Relaxed structures from a DFT study of a vacancy of P beside a vacancy of P in the same plane in free-standing monolayer phosphorene

They can include metastable forms and reference structures, such as a clean host or a free molecule. Learned potentials proposed many of the starting structures, and made any amorphous part.

A slab (P142, charge +2), relaxed in r2SCAN+rVV10:
142
Lattice="19.7268 0 0 0 27.5215 0 0 0 18" pbc="T T F"
P 5.075 2.923 7.723
P 16.296 26.893 7.721
P 3.374 4.312 7.807
P 17.998 25.505 7.805
P 1.965 2.629 7.935
P 18.264 2.568 7.889
P 11.611 2.713 7.924
P 14.934 2.662 7.923
P 8.3 2.789 7.874
P 6.741 4.348 7.876
P 14.63 25.468 7.874
P 13.071 27.027 7.873
P 9.76 27.103 7.923
P 3.107 27.248 7.888
P 6.437 27.154 7.922
P 19.406 27.188 7.935
P 13.292 4.145 7.998
P 9.987 4.2 7.967
P 11.384 25.616 7.965
P 8.079 25.671 7.996
P 0.222 3.968 8.145
P 16.641 4.06 8.068
P 14.894 7.246 8.133
P 18.173 7.237 8.13
P 1.689 7.282 8.107
P 5.005 7.325 8.074
P 8.311 7.331 8.076
P 11.599 7.288 8.104
P 0.048 8.745 8.15
P 3.33 8.759 8.126
P 6.654 8.788 8.113
P 9.967 8.772 8.132
P 11.404 21.043 8.128
P 14.717 21.027 8.109
P 1.596 21.07 8.146
P 8.112 21.092 8.149
P 18.041 21.057 8.122
P 9.772 22.527 8.101
P 13.06 22.484 8.072
P 16.366 22.49 8.07
P 19.682 22.534 8.103
P 3.198 22.578 8.126
P 6.477 22.569 8.129
P 1.422 25.847 8.144
P 4.731 25.755 8.066
P 13.26 8.723 8.153
P 16.531 8.707 8.166
P 1.665 11.871 8.179
P 4.953 11.873 8.173
P 8.249 11.877 8.175
P 11.544 11.876 8.183
P 14.83 11.871 8.184
P 18.109 11.871 8.186
P 0.021 13.34 8.188
P 3.306 13.34 8.182
P 6.598 13.337 8.18
P 9.894 13.336 8.184
P 13.185 13.337 8.187
P 16.466 13.34 8.189
P 1.624 16.474 8.187
P 4.905 16.474 8.187
P 8.186 16.477 8.185
P 11.477 16.478 8.182
P 14.773 16.477 8.179
P 18.065 16.474 8.18
P 3.262 17.944 8.183
P 6.541 17.943 8.181
P 9.827 17.938 8.18
P 13.122 17.937 8.173
P 16.418 17.941 8.17
P 19.706 17.943 8.176
P 4.84 21.109 8.162
P 18.512 1.118 9.602
P 2.858 1.175 9.602
P 16.498 0.155 9.798
P 4.873 2.138 9.799
P 13.189 0.347 9.96
P 9.816 0.451 9.996
P 6.436 0.558 9.958
P 14.935 1.735 9.959
P 11.555 1.842 9.996
P 8.182 1.946 9.961
P 3.396 4.94 9.978
P 6.676 4.979 10.031
P 14.695 24.836 10.028
P 17.976 24.875 9.976
P 9.953 4.946 10.09
P 13.254 4.893 10.118
P 5.018 6.425 10.129
P 8.323 6.431 10.139
P 13.048 23.384 10.135
P 16.353 23.39 10.126
P 8.117 24.921 10.115
P 11.418 24.869 10.087
P 0.131 4.849 10.203
P 16.57 4.848 10.173
P 14.921 6.328 10.191
P 18.207 6.324 10.196
P 1.738 6.372 10.163
P 11.62 6.378 10.163
P 3.333 9.547 10.233
P 6.627 9.557 10.227
P 9.926 9.56 10.24
P 16.397 18.797 10.249
P 1.598 20.267 10.249
P 8.155 20.269 10.248
P 11.446 20.256 10.236
P 14.744 20.259 10.223
P 18.038 20.269 10.229
P 9.751 23.437 10.16
P 19.633 23.443 10.16
P 3.164 23.491 10.192
P 6.45 23.486 10.188
P 1.513 24.966 10.201
P 4.801 24.966 10.171
P 0.046 9.548 10.252
P 13.216 9.546 10.252
P 16.5 9.54 10.262
P 1.688 11.019 10.261
P 4.974 11.019 10.253
P 8.273 11.021 10.255
P 11.573 11.017 10.263
P 14.857 11.01 10.266
P 18.13 11.021 10.271
P 0.001 14.174 10.279
P 3.287 14.168 10.275
P 6.574 14.168 10.273
P 9.865 14.176 10.273
P 13.157 14.181 10.275
P 16.442 14.18 10.278
P 1.643 15.642 10.278
P 4.929 15.636 10.277
P 8.214 15.635 10.274
P 11.506 15.641 10.273
P 14.797 15.648 10.272
P 18.084 15.648 10.274
P 3.241 18.795 10.268
P 6.515 18.806 10.263
P 9.798 18.799 10.26
P 13.098 18.795 10.252
P 19.683 18.797 10.258
P 4.871 20.275 10.258

A slab (P142, charge +1, net moment 1 μB), relaxed in r2SCAN+rVV10:
142
Lattice="19.7268 0 0 0 27.5215 0 0 0 18" pbc="T T F"
P 5.076 2.912 7.773
P 3.376 4.304 7.839
P 17.996 25.521 7.816
P 16.296 26.913 7.759
P 18.258 2.567 7.923
P 8.297 2.779 7.928
P 6.739 4.34 7.921
P 14.631 25.485 7.894
P 13.074 27.046 7.914
P 3.113 27.257 7.914
P 1.963 2.626 7.965
P 11.606 2.705 7.976
P 14.927 2.659 7.963
P 13.284 4.144 8.034
P 9.982 4.195 8.01
P 13.06 22.498 8.045
P 16.366 22.505 8.045
P 11.388 25.63 7.984
P 8.087 25.68 8.009
P 9.765 27.12 7.963
P 6.444 27.165 7.951
P 19.408 27.197 7.957
P 16.634 4.061 8.097
P 14.892 7.233 8.14
P 18.17 7.226 8.136
P 1.687 7.27 8.116
P 5.005 7.31 8.087
P 8.311 7.317 8.087
P 11.597 7.275 8.113
P 0.047 8.734 8.14
P 3.329 8.746 8.117
P 13.257 8.714 8.145
P 6.653 8.776 8.105
P 9.966 8.763 8.125
P 1.665 11.862 8.136
P 4.954 11.864 8.131
P 8.25 11.868 8.134
P 11.543 11.867 8.141
P 14.828 11.862 8.142
P 18.107 11.862 8.143
P 0.02 13.333 8.133
P 3.306 13.333 8.127
P 6.598 13.331 8.128
P 9.894 13.331 8.132
P 13.184 13.332 8.135
P 16.465 13.334 8.135
P 1.625 16.474 8.119
P 4.906 16.473 8.123
P 8.187 16.475 8.124
P 11.477 16.476 8.122
P 14.772 16.476 8.116
P 18.065 16.474 8.114
P 3.264 17.945 8.118
P 6.543 17.945 8.119
P 9.828 17.939 8.118
P 13.121 17.939 8.111
P 16.417 17.942 8.106
P 19.706 17.944 8.111
P 14.719 21.038 8.064
P 1.598 21.082 8.099
P 4.842 21.118 8.117
P 8.113 21.101 8.105
P 11.404 21.051 8.084
P 18.042 21.07 8.075
P 9.774 22.54 8.072
P 19.684 22.546 8.077
P 3.201 22.59 8.097
P 6.479 22.582 8.1
P 4.737 25.762 8.076
P 1.425 25.855 8.148
P 0.219 3.966 8.167
P 16.529 8.697 8.157
P 18.519 1.12 9.635
P 2.851 1.171 9.634
P 16.5 0.158 9.842
P 4.87 2.13 9.85
P 13.192 0.346 10.006
P 9.817 0.443 10.041
P 6.435 0.543 9.994
P 14.936 1.743 9.998
P 11.554 1.843 10.047
P 8.179 1.941 10.013
P 3.392 4.945 10.006
P 14.694 24.822 10.037
P 17.978 24.865 9.977
P 13.252 4.901 10.149
P 6.676 4.988 10.069
P 9.951 4.955 10.126
P 5.014 6.433 10.149
P 9.753 23.42 10.142
P 13.048 23.364 10.118
P 16.356 23.376 10.11
P 19.637 23.431 10.143
P 8.119 24.909 10.119
P 11.42 24.855 10.094
P 0.128 4.854 10.221
P 16.566 4.854 10.198
P 14.919 6.34 10.207
P 18.205 6.33 10.208
P 1.734 6.377 10.179
P 8.322 6.446 10.158
P 11.619 6.39 10.181
P 0.045 9.56 10.23
P 3.331 9.558 10.212
P 6.626 9.567 10.208
P 9.925 9.57 10.221
P 13.214 9.556 10.232
P 16.498 9.551 10.241
P 1.687 11.03 10.225
P 4.973 11.031 10.218
P 8.272 11.034 10.221
P 11.572 11.031 10.229
P 14.855 11.023 10.231
P 18.129 11.033 10.235
P 0.001 14.178 10.216
P 3.287 14.172 10.213
P 6.574 14.17 10.214
P 9.865 14.177 10.216
P 13.157 14.183 10.217
P 16.442 14.183 10.218
P 1.643 15.646 10.21
P 4.929 15.64 10.212
P 8.214 15.639 10.213
P 11.506 15.644 10.212
P 14.797 15.652 10.209
P 18.084 15.651 10.207
P 3.242 18.788 10.204
P 6.516 18.798 10.201
P 9.799 18.791 10.2
P 13.099 18.788 10.192
P 16.398 18.791 10.187
P 19.684 18.79 10.194
P 1.599 20.26 10.192
P 4.872 20.269 10.204
P 8.156 20.264 10.195
P 11.446 20.251 10.183
P 14.745 20.254 10.169
P 18.04 20.262 10.173
P 3.166 23.479 10.173
P 6.453 23.469 10.17
P 1.517 24.954 10.196
P 4.806 24.954 10.171

A slab (P142), relaxed in r2SCAN+rVV10:
142
Lattice="19.7268 0 0 0 27.5215 0 0 0 18" pbc="T T F"
P 5.077 2.896 7.689
P 3.376 4.288 7.738
P 16.293 26.891 7.741
P 18.256 2.55 7.844
P 8.295 2.762 7.839
P 6.739 4.329 7.814
P 17.994 25.502 7.824
P 1.964 2.613 7.883
P 14.923 2.644 7.873
P 11.603 2.688 7.885
P 13.28 4.136 7.921
P 9.98 4.185 7.899
P 14.631 25.461 7.902
P 13.075 27.026 7.887
P 6.446 27.143 7.916
P 9.767 27.1 7.93
P 3.113 27.237 7.886
P 19.406 27.178 7.929
P 16.633 4.05 7.992
P 14.89 7.249 8.035
P 18.168 7.242 8.037
P 1.686 7.285 8.018
P 5.004 7.326 7.985
P 8.312 7.335 7.979
P 11.596 7.292 8.005
P 3.327 8.762 8.037
P 6.651 8.797 8.023
P 9.967 8.788 8.041
P 11.39 25.605 7.983
P 8.09 25.654 8.003
P 0.218 3.953 8.066
P 0.045 8.749 8.061
P 13.256 8.736 8.064
P 16.527 8.714 8.078
P 1.664 11.892 8.137
P 4.954 11.893 8.13
P 8.25 11.894 8.131
P 11.542 11.893 8.138
P 14.826 11.889 8.141
P 18.105 11.89 8.144
P 9.773 22.526 8.131
P 13.058 22.483 8.108
P 16.365 22.491 8.113
P 19.683 22.532 8.143
P 4.736 25.743 8.073
P 1.424 25.843 8.145
P 0.018 13.36 8.173
P 3.306 13.361 8.166
P 6.598 13.36 8.165
P 9.893 13.361 8.168
P 13.182 13.361 8.172
P 16.463 13.361 8.174
P 1.624 16.484 8.218
P 4.906 16.482 8.22
P 8.186 16.482 8.217
P 11.476 16.483 8.213
P 14.771 16.484 8.21
P 18.064 16.484 8.211
P 9.827 17.95 8.219
P 13.119 17.949 8.213
P 3.264 17.953 8.227
P 6.543 17.954 8.223
P 16.415 17.951 8.212
P 19.706 17.952 8.22
P 11.403 21.033 8.168
P 14.718 21.023 8.15
P 1.597 21.07 8.188
P 4.842 21.105 8.205
P 8.113 21.084 8.191
P 18.042 21.058 8.164
P 3.201 22.575 8.162
P 6.479 22.568 8.161
P 18.517 1.134 9.578
P 2.851 1.185 9.576
P 16.495 0.179 9.808
P 4.875 2.142 9.777
P 6.439 0.555 9.939
P 14.931 1.77 9.922
P 8.18 1.959 9.936
P 3.393 4.947 9.897
P 13.19 0.366 9.96
P 9.818 0.458 9.989
P 11.551 1.867 9.969
P 13.249 4.9 10.031
P 6.68 4.992 9.957
P 9.95 4.956 10.01
P 5.015 6.434 10.038
P 8.324 6.452 10.041
P 17.977 24.885 9.997
P 0.126 4.855 10.113
P 16.562 4.854 10.086
P 14.915 6.341 10.093
P 18.202 6.328 10.1
P 1.733 6.376 10.072
P 11.617 6.394 10.063
P 3.332 9.533 10.147
P 6.627 9.539 10.14
P 14.69 24.842 10.058
P 8.12 24.935 10.129
P 11.419 24.878 10.11
P 0.044 9.534 10.167
P 9.924 9.541 10.155
P 13.212 9.528 10.168
P 16.496 9.525 10.178
P 1.686 11.002 10.2
P 4.974 11.003 10.191
P 8.272 11.008 10.194
P 11.57 11.007 10.202
P 14.852 10.997 10.205
P 18.127 11.005 10.211
P 9.752 23.439 10.183
P 13.045 23.381 10.163
P 16.355 23.398 10.16
P 3.167 23.506 10.218
P 6.454 23.492 10.212
P 19.636 23.457 10.19
P 1.516 24.98 10.21
P 4.807 24.98 10.183
P 6.575 14.149 10.269
P -0.001 14.159 10.274
P 3.287 14.152 10.27
P 9.865 14.156 10.27
P 13.155 14.162 10.271
P 16.439 14.164 10.273
P 1.643 15.626 10.295
P 4.93 15.622 10.296
P 8.214 15.623 10.293
P 11.504 15.63 10.291
P 14.794 15.637 10.29
P 18.082 15.633 10.291
P 3.242 18.797 10.311
P 6.517 18.805 10.305
P 9.799 18.795 10.301
P 13.097 18.793 10.294
P 16.396 18.799 10.291
P 19.683 18.8 10.301
P 1.599 20.27 10.288
P 4.873 20.28 10.299
P 8.157 20.276 10.289
P 11.445 20.263 10.275
P 14.742 20.265 10.262
P 18.038 20.272 10.269

A slab (P142), relaxed in r2SCAN+rVV10:
142
Lattice="19.7268 0 0 0 27.5215 0 0 0 18" pbc="T T F"
P 5.083 2.91 7.702
P 16.298 26.901 7.709
P 3.383 4.303 7.768
P 6.746 4.341 7.849
P 17.999 25.509 7.778
P 1.969 2.628 7.89
P 18.264 2.565 7.852
P 11.61 2.7 7.901
P 14.931 2.657 7.887
P 8.302 2.774 7.855
P 9.987 4.196 7.934
P 14.637 25.47 7.859
P 11.397 25.615 7.942
P 13.082 27.036 7.861
P 9.774 27.111 7.904
P 3.118 27.247 7.854
P 6.452 27.153 7.887
P 19.41 27.186 7.895
P 13.287 4.147 7.955
P 16.64 4.061 8.023
P 5.012 7.325 8.042
P 8.319 7.333 8.039
P 8.097 25.664 7.96
P 4.742 25.75 8.026
P 0.225 3.966 8.09
P 14.896 7.248 8.096
P 18.174 7.242 8.094
P 1.693 7.285 8.072
P 11.603 7.291 8.066
P 0.052 8.748 8.12
P 13.263 8.734 8.13
P 16.533 8.713 8.141
P 3.335 8.76 8.095
P 6.659 8.795 8.084
P 9.974 8.785 8.105
P 11.409 21.028 8.117
P 14.723 21.018 8.099
P 1.603 21.065 8.129
P 4.849 21.101 8.147
P 8.12 21.08 8.137
P 18.046 21.052 8.109
P 9.781 22.523 8.076
P 13.064 22.479 8.053
P 16.37 22.487 8.057
P 19.688 22.527 8.083
P 3.207 22.572 8.101
P 6.487 22.566 8.102
P 1.429 25.849 8.098
P 1.67 11.878 8.18
P 4.961 11.879 8.173
P 8.257 11.881 8.178
P 11.549 11.88 8.188
P 14.832 11.876 8.191
P 18.111 11.877 8.19
P 0.025 13.346 8.201
P 3.313 13.346 8.193
P 6.606 13.346 8.195
P 9.9 13.348 8.202
P 13.189 13.348 8.208
P 16.469 13.347 8.207
P 1.631 16.47 8.203
P 4.914 16.468 8.205
P 8.194 16.467 8.208
P 11.482 16.467 8.207
P 14.776 16.469 8.203
P 18.069 16.469 8.2
P 3.271 17.938 8.193
P 6.551 17.94 8.192
P 9.834 17.935 8.193
P 13.125 17.934 8.189
P 16.42 17.935 8.185
P 19.711 17.937 8.187
P 18.527 1.12 9.564
P 2.856 1.173 9.562
P 16.504 0.165 9.784
P 4.878 2.127 9.779
P 13.197 0.351 9.944
P 6.443 0.539 9.922
P 14.94 1.754 9.924
P 8.184 1.942 9.94
P 3.399 4.937 9.935
P 17.983 24.878 9.946
P 9.824 0.443 9.974
P 11.558 1.851 9.974
P 6.686 4.98 9.999
P 14.697 24.835 10.011
P 0.134 4.841 10.148
P 16.571 4.841 10.126
P 9.956 4.943 10.054
P 13.256 4.886 10.075
P 14.923 6.327 10.149
P 1.74 6.365 10.121
P 5.022 6.423 10.09
P 8.33 6.439 10.096
P 11.624 6.381 10.12
P 9.758 23.433 10.129
P 13.052 23.375 10.11
P 16.361 23.391 10.105
P 19.642 23.449 10.132
P 8.126 24.928 10.08
P 11.426 24.871 10.063
P 4.812 24.973 10.13
P 18.211 6.315 10.151
P 0.052 9.536 10.225
P 3.339 9.534 10.204
P 6.633 9.541 10.2
P 9.93 9.543 10.217
P 13.218 9.529 10.233
P 16.504 9.526 10.241
P 1.694 11.005 10.25
P 4.98 11.006 10.242
P 8.278 11.011 10.248
P 1.605 20.276 10.234
P 4.88 20.287 10.245
P 8.163 20.283 10.239
P 11.45 20.269 10.228
P 14.748 20.271 10.215
P 18.044 20.277 10.218
P 3.172 23.499 10.158
P 6.46 23.487 10.155
P 1.521 24.973 10.157
P 11.576 11.009 10.259
P 14.859 10.999 10.262
P 18.135 11.007 10.264
P 0.007 14.171 10.291
P 3.294 14.165 10.286
P 6.581 14.161 10.288
P 9.87 14.167 10.294
P 13.161 14.174 10.298
P 16.447 14.176 10.296
P 1.65 15.64 10.292
P 4.936 15.635 10.293
P 8.22 15.636 10.295
P 11.51 15.642 10.297
P 14.801 15.649 10.295
P 18.09 15.646 10.291
P 3.249 18.805 10.268
P 6.523 18.813 10.265
P 9.804 18.803 10.266
P 13.103 18.801 10.26
P 16.402 18.805 10.255
P 19.69 18.807 10.259

A slab (P142), relaxed in HSE06:
142
Lattice="19.7035 0 0 0 27.4992 0 0 0 18" pbc="T T F"
P 5.082 2.925 7.703
P 16.266 26.861 7.704
P 3.383 4.317 7.781
P 17.965 25.472 7.783
P 1.986 2.63 7.909
P 14.916 2.65 7.894
P 18.249 2.553 7.871
P 11.598 2.698 7.904
P 8.293 2.781 7.858
P 9.98 4.197 7.939
P 6.745 4.352 7.853
P 14.602 25.436 7.856
P 11.366 25.592 7.942
P 13.054 27.007 7.859
P 6.43 27.138 7.896
P 9.749 27.091 7.907
P 3.099 27.234 7.873
P 19.362 27.158 7.913
P 16.626 4.049 8.036
P 13.276 4.14 7.961
P 8.071 25.648 7.966
P 4.722 25.739 8.041
P 0.231 3.952 8.122
P 14.881 7.241 8.105
P 18.155 7.233 8.11
P 1.692 7.279 8.09
P 5.008 7.324 8.057
P 8.311 7.33 8.05
P 11.591 7.286 8.074
P 0.052 8.74 8.138
P 13.25 8.727 8.138
P 3.331 8.756 8.114
P 6.653 8.792 8.097
P 9.964 8.78 8.115
P 1.592 21.049 8.146
P 11.383 21.009 8.121
P 14.694 20.998 8.103
P 18.017 21.034 8.12
P 8.097 21.062 8.145
P 6.466 22.548 8.113
P 9.755 22.503 8.08
P 13.036 22.459 8.055
P 16.34 22.465 8.062
P 19.655 22.51 8.097
P 3.192 22.556 8.118
P 1.413 25.835 8.124
P 16.517 8.704 8.154
P 1.666 11.868 8.198
P 4.952 11.87 8.191
P 8.244 11.872 8.191
P 11.533 11.871 8.196
P 14.813 11.866 8.2
P 18.088 11.867 8.205
P 0.022 13.336 8.218
P 3.305 13.336 8.212
P 6.594 13.336 8.21
P 9.885 13.338 8.212
P 13.171 13.338 8.215
P 16.448 13.337 8.218
P 1.622 16.455 8.221
P 4.899 16.454 8.222
P 8.176 16.453 8.219
P 11.462 16.453 8.214
P 14.753 16.455 8.211
P 18.042 16.455 8.214
P 3.259 17.924 8.21
P 6.534 17.925 8.206
P 9.814 17.92 8.201
P 13.103 17.919 8.194
P 16.395 17.921 8.194
P 19.682 17.923 8.203
P 4.83 21.085 8.161
P 18.491 1.087 9.56
P 2.854 1.203 9.558
P 16.467 0.14 9.77
P 4.879 2.149 9.77
P 13.173 0.34 9.931
P 6.431 0.553 9.918
P 14.917 1.738 9.916
P 8.174 1.951 9.93
P 3.403 4.939 9.937
P 17.944 24.852 9.94
P 9.805 0.446 9.965
P 11.542 1.847 9.963
P 9.949 4.939 10.048
P 6.683 4.979 9.994
P 14.664 24.812 9.997
P 16.551 4.834 10.127
P 13.242 4.879 10.069
P 14.906 6.32 10.145
P 1.742 6.364 10.128
P 5.023 6.425 10.093
P 8.327 6.437 10.094
P 11.615 6.375 10.115
P 9.733 23.415 10.12
P 13.02 23.354 10.099
P 16.324 23.367 10.098
P 19.605 23.427 10.134
P 8.105 24.911 10.074
P 11.399 24.851 10.051
P 4.797 24.955 10.133
P 0.14 4.84 10.165
P 18.189 6.307 10.155
P 0.049 9.528 10.231
P 3.334 9.527 10.211
P 6.627 9.535 10.202
P 9.92 9.536 10.215
P 13.202 9.522 10.228
P 16.482 9.518 10.239
P 4.975 10.998 10.247
P 8.27 11.004 10.248
P 1.594 20.261 10.238
P 4.865 20.271 10.247
P 8.145 20.267 10.235
P 11.428 20.253 10.221
P 14.72 20.254 10.208
P 18.012 20.261 10.217
P 3.158 23.483 10.161
P 6.441 23.47 10.151
P 1.504 24.951 10.169
P 1.69 10.997 10.256
P 11.563 11.001 10.255
P 14.84 10.991 10.258
P 18.111 10.998 10.266
P 0.001 14.16 10.295
P 3.285 14.154 10.292
P 6.57 14.151 10.291
P 9.855 14.157 10.291
P 13.141 14.163 10.292
P 16.421 14.165 10.294
P 1.642 15.628 10.297
P 4.925 15.623 10.297
P 8.207 15.624 10.294
P 11.492 15.631 10.292
P 14.778 15.637 10.291
P 18.062 15.634 10.293
P 3.236 18.79 10.272
P 6.507 18.798 10.265
P 9.784 18.787 10.26
P 13.078 18.785 10.253
P 16.372 18.79 10.251
P 19.657 18.792 10.262

A slab (P142, charge -1, net moment 1 μB), relaxed in r2SCAN+rVV10:
142
Lattice="19.7268 0 0 0 27.5215 0 0 0 18" pbc="T T F"
P 18.209 2.69 7.743
P 16.346 26.927 7.716
P 18.066 25.559 7.822
P 14.88 2.702 7.886
P 0.121 4.154 7.92
P 14.689 25.491 7.884
P 13.119 27.04 7.895
P 19.469 27.247 7.927
P 4.998 2.74 7.994
P 8.265 2.728 7.993
P 11.572 2.708 7.954
P 16.56 4.128 7.987
P 3.318 4.155 7.958
P 6.635 4.216 8.01
P 9.925 4.179 8.01
P 13.226 4.172 7.975
P 11.44 25.611 7.985
P 8.142 25.657 8.04
P 9.816 27.101 7.983
P 6.516 27.154 8.042
P 1.729 2.674 8.051
P 1.679 7.269 8.088
P 4.969 7.281 8.104
P 8.268 7.301 8.093
P 11.557 7.297 8.09
P 14.854 7.283 8.088
P 18.126 7.276 8.094
P 0.041 8.742 8.129
P 3.317 8.74 8.133
P 6.609 8.758 8.132
P 9.913 8.769 8.129
P 13.21 8.753 8.133
P 16.491 8.755 8.129
P 11.448 21.027 8.116
P 14.76 21.024 8.095
P 1.631 21.085 8.134
P 8.152 21.074 8.138
P 18.079 21.064 8.106
P 9.815 22.517 8.089
P 13.101 22.482 8.06
P 16.404 22.497 8.057
P 19.716 22.547 8.095
P 3.234 22.595 8.123
P 6.524 22.569 8.125
P 4.804 25.743 8.095
P 1.66 11.871 8.176
P 4.945 11.87 8.18
P 8.235 11.875 8.181
P 11.527 11.881 8.18
P 14.814 11.88 8.18
P 18.102 11.874 8.178
P 0.017 13.342 8.192
P 3.301 13.34 8.193
P 6.586 13.34 8.194
P 9.877 13.345 8.193
P 13.169 13.35 8.193
P 16.459 13.345 8.193
P 1.639 16.47 8.189
P 4.918 16.47 8.193
P 8.198 16.47 8.193
P 11.491 16.466 8.188
P 14.788 16.465 8.183
P 18.08 16.467 8.183
P 3.277 17.942 8.181
P 6.555 17.943 8.179
P 9.843 17.935 8.178
P 13.138 17.931 8.17
P 16.433 17.933 8.166
P 19.721 17.938 8.172
P 4.872 21.118 8.155
P 1.499 25.925 8.188
P 3.211 27.31 8.155
P 18.556 1.271 9.484
P 16.569 0.263 9.758
P 14.96 1.796 9.919
P 13.251 0.366 9.971
P 11.604 1.848 10.023
P 14.743 24.837 10.029
P 18.022 24.892 9.981
P 9.903 0.422 10.057
P 6.564 0.472 10.112
P 3.071 0.82 10.087
P 8.257 1.898 10.076
P 4.916 1.965 10.1
P 0.038 4.868 10.054
P 3.338 4.904 10.084
P 13.219 4.922 10.089
P 16.522 4.888 10.103
P 6.633 4.964 10.124
P 9.924 4.952 10.117
P 1.676 6.345 10.144
P 11.581 6.404 10.148
P 14.878 6.367 10.141
P 13.106 23.366 10.121
P 16.406 23.398 10.107
P 11.471 24.846 10.097
P 8.179 24.882 10.144
P 4.964 6.408 10.172
P 8.281 6.429 10.159
P 18.147 6.374 10.154
P 0.03 9.537 10.235
P 3.312 9.537 10.239
P 6.604 9.544 10.235
P 13.188 9.549 10.234
P 16.471 9.546 10.232
P 9.898 9.552 10.232
P 13.129 18.791 10.244
P 16.425 18.799 10.238
P 19.709 18.805 10.246
P 1.622 20.277 10.232
P 4.896 20.284 10.246
P 8.187 20.271 10.236
P 11.477 20.257 10.222
P 14.773 20.262 10.206
P 18.064 20.274 10.21
P 6.506 23.443 10.194
P 9.813 23.394 10.155
P 19.671 23.449 10.151
P 3.2 23.498 10.191
P 4.869 24.942 10.181
P 1.546 24.971 10.22
P 1.67 11.009 10.255
P 4.954 11.01 10.258
P 8.247 11.018 10.256
P 11.543 11.021 10.255
P 14.83 11.021 10.256
P 18.117 11.013 10.255
P 0.005 14.172 10.282
P 3.289 14.169 10.284
P 6.575 14.168 10.283
P 9.864 14.174 10.281
P 13.156 14.177 10.28
P 16.446 14.175 10.281
P 1.647 15.642 10.28
P 4.931 15.64 10.282
P 8.215 15.642 10.282
P 11.507 15.646 10.279
P 14.8 15.648 10.275
P 18.089 15.646 10.275
P 3.264 18.804 10.259
P 6.538 18.808 10.255
P 9.828 18.792 10.254

A slab (P142, charge -1, net moment 1 μB), relaxed in HSE06:
142
Lattice="19.7035 0 0 0 27.4992 0 0 0 18" pbc="T T F"
P 16.32 26.891 7.719
P 18.194 2.679 7.763
P 18.039 25.527 7.837
P 14.866 2.696 7.896
P 0.124 4.144 7.946
P 14.662 25.459 7.896
P 13.098 27.011 7.906
P 19.427 27.228 7.941
P 4.991 2.734 8.018
P 8.253 2.724 8.007
P 11.558 2.702 7.964
P 3.313 4.147 7.982
P 16.546 4.118 8.001
P 6.626 4.211 8.024
P 9.912 4.173 8.018
P 13.212 4.163 7.982
P 11.418 25.587 8.003
P 9.798 27.078 8.002
P 1.731 2.663 8.123
P 1.676 7.259 8.102
P 4.963 7.275 8.115
P 8.256 7.295 8.096
P 11.542 7.29 8.089
P 14.834 7.277 8.089
P 18.103 7.268 8.103
P 0.04 8.733 8.135
P 3.311 8.733 8.141
P 13.192 8.746 8.13
P 16.47 8.748 8.13
P 6.6 8.752 8.135
P 9.899 8.762 8.128
P 11.424 21.013 8.134
P 14.734 21.007 8.111
P 18.052 21.047 8.126
P 9.794 22.502 8.112
P 13.077 22.465 8.077
P 16.378 22.478 8.073
P 19.685 22.531 8.116
P 8.121 25.639 8.065
P 4.787 25.727 8.123
P 6.497 27.135 8.069
P 1.655 11.864 8.182
P 4.936 11.863 8.185
P 8.222 11.869 8.182
P 11.509 11.874 8.178
P 14.792 11.873 8.177
P 18.077 11.867 8.18
P 0.014 13.334 8.196
P 3.294 13.332 8.199
P 6.575 13.333 8.199
P 9.861 13.339 8.195
P 13.149 13.343 8.191
P 16.435 13.338 8.193
P 1.632 16.461 8.202
P 4.907 16.462 8.207
P 8.182 16.462 8.204
P 11.47 16.458 8.195
P 14.763 16.457 8.189
P 18.054 16.458 8.192
P 3.268 17.933 8.2
P 6.542 17.934 8.198
P 9.825 17.927 8.192
P 13.115 17.922 8.18
P 16.407 17.923 8.177
P 19.693 17.928 8.187
P 1.623 21.071 8.159
P 4.857 21.106 8.183
P 8.133 21.061 8.162
P 3.222 22.583 8.153
P 6.508 22.555 8.154
P 1.487 25.915 8.215
P 3.201 27.297 8.187
P 18.528 1.245 9.485
P 16.539 0.244 9.75
P 14.943 1.786 9.917
P 13.234 0.362 9.968
P 11.591 1.845 10.022
P 14.718 24.816 10.031
P 17.988 24.872 9.985
P 9.891 0.424 10.062
P 6.556 0.478 10.128
P 3.078 0.823 10.118
P 8.249 1.9 10.08
P 4.92 1.974 10.114
P 0.033 4.87 10.06
P 3.339 4.904 10.088
P 13.203 4.92 10.082
P 16.499 4.89 10.101
P 6.627 4.964 10.124
P 9.912 4.951 10.111
P 1.674 6.344 10.146
P 11.568 6.401 10.136
P 14.858 6.366 10.131
P 13.083 23.346 10.126
P 16.377 23.375 10.112
P 11.452 24.827 10.104
P 4.962 6.409 10.172
P 8.273 6.427 10.151
P 18.121 6.377 10.152
P 0.026 9.532 10.225
P 3.306 9.531 10.231
P 6.596 9.539 10.225
P 9.885 9.546 10.218
P 13.17 9.543 10.218
P 16.447 9.54 10.219
P 1.665 11.003 10.247
P 4.947 11.003 10.249
P 8.236 11.011 10.245
P 11.527 11.014 10.24
P 14.808 11.014 10.24
P 18.09 11.006 10.243
P 13.106 18.775 10.244
P 16.398 18.782 10.238
P 11.456 20.241 10.227
P 14.748 20.245 10.209
P 1.612 20.26 10.243
P 8.171 20.255 10.246
P 18.035 20.256 10.216
P 6.489 23.429 10.209
P 9.794 23.378 10.165
P 19.638 23.433 10.161
P 3.183 23.486 10.207
P 4.853 24.926 10.198
P 8.161 24.865 10.157
P 1.53 24.958 10.234
P -0.001 14.16 10.274
P 3.281 14.157 10.278
P 6.564 14.156 10.277
P 9.849 14.162 10.272
P 13.135 14.165 10.268
P 16.42 14.164 10.269
P 1.64 15.629 10.277
P 4.921 15.627 10.281
P 8.202 15.629 10.278
P 11.489 15.633 10.271
P 14.777 15.635 10.267
P 18.061 15.633 10.269
P 3.253 18.788 10.267
P 6.525 18.793 10.263
P 9.81 18.776 10.257
P 19.678 18.788 10.25
P 4.884 20.268 10.259
